Relaxed structures: Ba4Hf3PbO12

In Ba4Hf3PbO12, every Pb atom was replaced by Zr or Sn. Each began in the structure of Ba4Hf3PbO12, and the atoms and the lattice relaxed within its symmetry.

Ba4Hf3PbO12 (P4/mmm), relaxed in LDA (VASP):
{"group": "P4/mmm", "cell": {"a": 4.153, "c": 16.587}, "sites": [["Ba", "2h", 0.5, 0.5, 0.1237], ["Ba", "2h", 0.5, 0.5, 0.3719], ["Hf", "1a", 0, 0, 0], ["Hf", "2g", 0, 0, 0.2468], ["O", "2e", 0, 0.5, 0.5], ["O", "2f", 0, 0.5, 0], ["O", "2g", 0, 0, 0.1236], ["O", "2g", 0, 0, 0.3694], ["O", "4i", 0, 0.5, 0.2467], ["Pb", "1b", 0, 0, 0.5]]}

Ba4Hf3PbO12 (P4/mmm), relaxed in r2SCAN-L (VASP):
{"group": "P4/mmm", "cell": {"a": 4.199, "c": 16.796}, "sites": [["Ba", "2h", 0.5, 0.5, 0.1237], ["Ba", "2h", 0.5, 0.5, 0.3724], ["Hf", "1a", 0, 0, 0], ["Hf", "2g", 0, 0, 0.2469], ["O", "2e", 0, 0.5, 0.5], ["O", "2f", 0, 0.5, 0], ["O", "2g", 0, 0, 0.1236], ["O", "2g", 0, 0, 0.3698], ["O", "4i", 0, 0.5, 0.247], ["Pb", "1b", 0, 0, 0.5]]}

Ba4Hf3PbO12 (P4/mmm), relaxed in LAK (VASP):
{"group": "P4/mmm", "cell": {"a": 4.23, "c": 16.903}, "sites": [["Ba", "2h", 0.5, 0.5, 0.1236], ["Ba", "2h", 0.5, 0.5, 0.3722], ["Hf", "1a", 0, 0, 0], ["Hf", "2g", 0, 0, 0.2466], ["O", "2e", 0, 0.5, 0.5], ["O", "2f", 0, 0.5, 0], ["O", "2g", 0, 0, 0.1234], ["O", "2g", 0, 0, 0.3694], ["O", "4i", 0, 0.5, 0.2467], ["Pb", "1b", 0, 0, 0.5]]}

Ba4Hf3ZrO12 (P4/mmm), relaxed in LAK (VASP):
{"group": "P4/mmm", "cell": {"a": 4.206, "c": 16.829}, "sites": [["Ba", "2h", 0.5, 0.5, 0.1245], ["Ba", "2h", 0.5, 0.5, 0.3737], ["Hf", "1a", 0, 0, 0], ["Hf", "2g", 0, 0, 0.2491], ["O", "2e", 0, 0.5, 0.5], ["O", "2f", 0, 0.5, 0], ["O", "2g", 0, 0, 0.1245], ["O", "2g", 0, 0, 0.3733], ["O", "4i", 0, 0.5, 0.2491], ["Zr", "1b", 0, 0, 0.5]]}

Ba4Hf3SnO12 (P4/mmm), relaxed in LDA (VASP):
{"group": "P4/mmm", "cell": {"a": 4.115, "c": 16.404}, "sites": [["Ba", "2h", 0.5, 0.5, 0.1255], ["Ba", "2h", 0.5, 0.5, 0.3763], ["Hf", "1a", 0, 0, 0], ["Hf", "2g", 0, 0, 0.2505], ["O", "2e", 0, 0.5, 0.5], ["O", "2f", 0, 0.5, 0], ["O", "2g", 0, 0, 0.1255], ["O", "2g", 0, 0, 0.3756], ["O", "4i", 0, 0.5, 0.2502], ["Sn", "1b", 0, 0, 0.5]]}

Ba4Hf3SnO12 (P4/mmm), relaxed in r2SCAN-L (VASP):
{"group": "P4/mmm", "cell": {"a": 4.166, "c": 16.609}, "sites": [["Ba", "2h", 0.5, 0.5, 0.1256], ["Ba", "2h", 0.5, 0.5, 0.3767], ["Hf", "1a", 0, 0, 0], ["Hf", "2g", 0, 0, 0.2507], ["O", "2e", 0, 0.5, 0.5], ["O", "2f", 0, 0.5, 0], ["O", "2g", 0, 0, 0.1256], ["O", "2g", 0, 0, 0.376], ["O", "4i", 0, 0.5, 0.2505], ["Sn", "1b", 0, 0, 0.5]]}

Ba4Hf3SnO12 (P4/mmm), relaxed in LAK (VASP):
{"group": "P4/mmm", "cell": {"a": 4.191, "c": 16.707}, "sites": [["Ba", "2h", 0.5, 0.5, 0.1257], ["Ba", "2h", 0.5, 0.5, 0.3769], ["Hf", "1a", 0, 0, 0], ["Hf", "2g", 0, 0, 0.2508], ["O", "2e", 0, 0.5, 0.5], ["O", "2f", 0, 0.5, 0], ["O", "2g", 0, 0, 0.1257], ["O", "2g", 0, 0, 0.3765], ["O", "4i", 0, 0.5, 0.2506], ["Sn", "1b", 0, 0, 0.5]]}
